Relaxed point defects in ZnBe4Te5 (I-4)

Each is one defect in a periodic cell, named by the atoms that it adds and removes. Nearby atoms may have rearranged, and its site needn't be the most stable one. Unless it was free, the lattice is the bulk crystal's, which may come from another functional.

One Te vacancy (Be24Te29Zn6), relaxed in HSE06:
59
Lattice="4.5276 4.5276 8.6091 0 0 17.2181 9.0552 -9.0552 0" pbc="T T T"
Zn 0.001 -0.001 0.001
Te 1.905 -0.965 1.537
Be 8.135 -6.332 2.896
Zn 4.54 -4.482 2.885
Te 10.017 -7.163 4.206
Te 4.544 -0.016 4.316
Te 6.427 -5.486 4.417
Be 10.815 -5.44 5.737
Be 7.243 -3.582 5.755
Be 3.66 -1.803 5.788
Te 3.544 2.63 7.076
Te 9.039 -4.5 7.154
Te 5.473 -2.72 7.163
Te 1.908 -0.97 7.287
Be 7.923 -6.173 8.587
Be 9.958 -2.751 8.609
Be 6.24 -0.905 8.569
Be 2.666 0.932 8.608
Zn 5.752 -5.085 8.846
Te 9.859 -7.075 9.915
Te 8.082 -1.865 9.915
Te 4.479 0.022 10.039
Te 11.666 -3.57 10.143
Be 10.801 -5.437 11.446
Be 3.596 -1.806 11.444
Zn 0.017 -0.007 11.441
Be 5.415 1.774 11.483
Be 7.419 -3.276 11.683
Te 3.539 2.625 12.799
Te 9.034 -4.536 12.901
Te 5.484 -2.582 12.851
Te 1.901 -0.963 13.006
Te 7.147 0.972 13.028
Be 2.763 0.892 14.338
Be 8.131 -6.291 14.373
Zn 4.538 -4.516 14.371
Be 9.918 -2.746 14.38
Be 6.379 -0.876 14.425
Zn 4.532 4.507 14.358
Te 10.019 -7.147 15.676
Te 8.193 -1.829 15.785
Te 4.548 0.008 15.797
Te 6.434 -5.475 15.899
Te 11.671 -3.561 15.875
Be 10.882 -5.443 17.211
Be 7.29 -3.576 17.187
Be 3.629 -1.775 17.218
Be 5.543 1.73 17.276
Te 5.498 -2.605 18.547
Te 9.048 -4.567 18.631
Te 3.61 2.588 18.552
Te 7.351 0.881 18.686
Be 6.319 -0.827 20.026
Be 2.767 0.887 20.093
Be 9.759 -3.075 20.329
Te 8.065 -1.865 21.422
Te 11.69 -3.56 21.612
Be 5.414 1.779 22.955
Te 7.137 0.967 24.488
